Relaxed structures: F-43m CdTe(110) on R-3m RbHoSe2(10-14)

4 cells of CdTe(110) on 3 of RbHoSe2(10-14), with [1-10] along [20-2-1]; the film is strained by +0.3% and −4.0% in the plane and +2.4% along its normal. The learned potential PET-MAD placed the film on the substrate, for up to three pairs of terminations. DFT then relaxed up to 6 Å on each side of the interface, with the rest of the substrate held and the rest of the film rigid, and the same atoms of each slab alone.

The interface (40 Cd, 18 Ho, 18 Rb, 36 Se and 40 Te atoms), relaxed in r2SCAN+rVV10:
152
Lattice="0 9.2543 0 -12.5285 0 0 0 0 53.76" pbc="T T F"
Se -12.527 2.468 6.674
Se -8.351 2.468 6.674
Se -4.175 2.468 6.674
Rb -10.435 8.978 6.663
Rb -6.259 8.978 6.663
Rb -2.083 8.978 6.663
Se -8.353 6.285 7.123
Se -4.177 6.285 7.123
Se 0 6.285 7.123
Ho -10.442 4.283 7.161
Ho -6.266 4.283 7.161
Ho -2.09 4.283 7.161
Se -10.441 4.351 9.921
Se -6.265 4.351 9.921
Se -2.089 4.351 9.921
Rb -8.352 1.654 9.99
Rb -4.176 1.654 9.99
Rb 0.001 1.654 9.99
Ho -8.354 6.362 10.007
Ho -4.178 6.362 10.007
Ho -0.002 6.362 10.007
Se -10.442 8.289 10.216
Se -6.266 8.289 10.216
Se -2.089 8.289 10.216
Se -8.352 6.275 12.918
Se -4.176 6.275 12.918
Se 0 6.275 12.918
Rb -10.441 3.6 13.138
Rb -6.264 3.6 13.138
Rb -2.088 3.6 13.138
Ho -10.441 8.228 13.138
Ho -6.264 8.228 13.138
Ho -2.088 8.228 13.138
Se -8.352 0.926 13.358
Se -4.176 0.926 13.358
Se 0 0.926 13.358
Se -10.441 8.159 16.005
Se -6.264 8.159 16.005
Se -2.088 8.159 16.005
Ho -8.352 0.858 16.225
Ho -4.176 0.858 16.225
Ho 0 0.858 16.225
Rb -8.352 5.485 16.225
Rb -4.176 5.485 16.225
Rb 0 5.485 16.225
Se -10.441 2.811 16.445
Se -6.264 2.811 16.445
Se -2.088 2.811 16.445
Se -12.513 0.795 19.094
Se -8.376 0.794 19.075
Se -4.175 0.792 19.096
Ho -6.27 2.697 19.281
Ho -2.09 2.699 19.321
Ho -10.442 2.754 19.341
Rb -6.242 7.402 19.285
Se -4.165 4.686 19.395
Rb -10.429 7.376 19.406
Rb -2.126 7.428 19.392
Se -8.359 4.695 19.506
Se -0.011 4.722 19.605
Se -6.221 2.66 22.099
Ho -4.249 4.663 22.105
Se -10.417 2.724 22.228
Se -2.156 2.691 22.177
Rb -8.354 0.03 22.328
Ho -8.236 4.633 22.312
Rb -12.469 0.042 22.408
Ho -0.037 4.565 22.415
Se -6.236 6.545 22.472
Se -2.205 6.534 22.695
Se -10.398 6.482 22.988
Rb -4.286 0.062 23.183
Cd -2.325 6.606 25.449
Cd -9.115 6.666 25.362
Te -7.421 4.373 25.468
Te -0.771 4.284 25.564
Te -7.338 8.917 25.563
Te -1.056 9.093 25.624
Cd -8.614 2.014 26.187
Cd -2.327 2.163 26.323
Te -4.121 6.655 27.775
Cd -5.951 4.537 27.894
Te -10.443 6.734 27.896
Cd -5.884 8.845 27.95
Te -4.459 2.089 28.037
Cd -12.155 8.916 27.989
Te -10.632 2.037 28.065
Cd -12.032 4.477 28.052
Cd -9.019 2.064 30.316
Cd -2.755 2.064 30.316
Te -7.423 4.378 30.315
Te -1.159 4.378 30.315
Cd -9.019 6.692 30.316
Cd -2.755 6.692 30.316
Te -7.423 9.005 30.315
Te -1.159 9.005 30.315
Te -10.556 2.065 32.679
Te -4.291 2.065 32.679
Cd -12.151 4.378 32.679
Cd -5.887 4.378 32.679
Te -10.556 6.692 32.679
Te -4.291 6.692 32.679
Cd -12.151 9.005 32.679
Cd -5.887 9.005 32.679
Cd -9.019 2.064 35.043
Cd -2.755 2.064 35.043
Te -7.423 4.378 35.042
Te -1.159 4.378 35.042
Cd -9.019 6.692 35.043
Cd -2.755 6.692 35.043
Te -7.423 9.005 35.042
Te -1.159 9.005 35.042
Te -10.556 2.065 37.405
Te -4.291 2.065 37.405
Cd -12.151 4.378 37.406
Cd -5.887 4.378 37.406
Te -10.556 6.692 37.405
Te -4.291 6.692 37.405
Cd -12.151 9.005 37.406
Cd -5.887 9.005 37.406
Cd -9.019 2.064 39.769
Cd -2.755 2.064 39.769
Te -7.423 4.378 39.769
Te -1.159 4.378 39.769
Cd -9.019 6.692 39.769
Cd -2.755 6.692 39.769
Te -7.423 9.005 39.769
Te -1.159 9.005 39.769
Te -10.556 2.065 42.132
Te -4.291 2.065 42.132
Cd -12.151 4.378 42.133
Cd -5.887 4.378 42.133
Te -10.556 6.692 42.132
Te -4.291 6.692 42.132
Cd -12.151 9.005 42.133
Cd -5.887 9.005 42.133
Te -7.486 4.394 44.432
Te -1.222 4.394 44.432
Te -7.486 9.022 44.432
Te -1.222 9.022 44.432
Cd -9.101 2.082 44.584
Cd -2.837 2.082 44.584
Cd -9.101 6.709 44.584
Cd -2.837 6.709 44.584
Cd -11.681 4.398 46.263
Cd -5.417 4.398 46.263
Cd -11.681 9.025 46.263
Cd -5.417 9.025 46.263
Te -10.388 2.083 47.079
Te -4.123 2.083 47.079
Te -10.388 6.71 47.079
Te -4.123 6.71 47.079

The strained slab of F-43m CdTe(110) alone (40 Cd and 40 Te atoms), relaxed in r2SCAN+rVV10:
80
Lattice="0 9.2543 0 -12.5285 0 0 0 0 35.84" pbc="T T F"
Te -7.267 4.389 7.065
Te -1.003 4.389 7.065
Te -7.267 9.016 7.065
Te -1.003 9.016 7.065
Cd -8.557 2.076 7.88
Cd -2.292 2.076 7.88
Cd -8.557 6.704 7.88
Cd -2.292 6.704 7.88
Cd -12.246 4.388 9.557
Cd -5.981 4.388 9.557
Cd -12.246 9.015 9.557
Cd -5.981 9.015 9.557
Te -10.629 2.074 9.709
Te -4.365 2.074 9.709
Te -10.629 6.701 9.709
Te -4.365 6.701 9.709
Cd -9.027 2.058 12.012
Cd -2.762 2.058 12.012
Te -7.431 4.371 12.012
Te -1.167 4.371 12.012
Cd -9.027 6.685 12.012
Cd -2.762 6.685 12.012
Te -7.431 8.998 12.012
Te -1.167 8.998 12.012
Te -10.563 2.058 14.375
Te -4.299 2.058 14.375
Cd -12.159 4.371 14.376
Cd -5.894 4.371 14.376
Te -10.563 6.685 14.375
Te -4.299 6.685 14.375
Cd -12.159 8.998 14.376
Cd -5.894 8.998 14.376
Cd -9.027 2.058 16.739
Cd -2.762 2.058 16.739
Te -7.431 4.371 16.738
Te -1.167 4.371 16.738
Cd -9.027 6.685 16.739
Cd -2.762 6.685 16.739
Te -7.431 8.998 16.738
Te -1.167 8.998 16.738
Te -10.563 2.058 19.102
Te -4.299 2.058 19.102
Cd -12.159 4.371 19.102
Cd -5.894 4.371 19.102
Te -10.563 6.685 19.102
Te -4.299 6.685 19.102
Cd -12.159 8.998 19.102
Cd -5.894 8.998 19.102
Cd -9.027 2.058 21.466
Cd -2.762 2.058 21.466
Te -7.431 4.371 21.465
Te -1.167 4.371 21.465
Cd -9.027 6.685 21.466
Cd -2.762 6.685 21.466
Te -7.431 8.998 21.465
Te -1.167 8.998 21.465
Te -10.563 2.058 23.828
Te -4.299 2.058 23.828
Cd -12.159 4.371 23.829
Cd -5.894 4.371 23.829
Te -10.563 6.685 23.828
Te -4.299 6.685 23.828
Cd -12.159 8.998 23.829
Cd -5.894 8.998 23.829
Te -7.494 4.388 26.128
Te -1.23 4.388 26.128
Te -7.494 9.015 26.128
Te -1.23 9.015 26.128
Cd -9.109 2.075 26.28
Cd -2.844 2.075 26.28
Cd -9.109 6.702 26.28
Cd -2.844 6.702 26.28
Cd -11.689 4.391 27.959
Cd -5.424 4.391 27.959
Cd -11.689 9.018 27.959
Cd -5.424 9.018 27.959
Te -10.395 2.076 28.775
Te -4.131 2.076 28.775
Te -10.395 6.703 28.775
Te -4.131 6.703 28.775
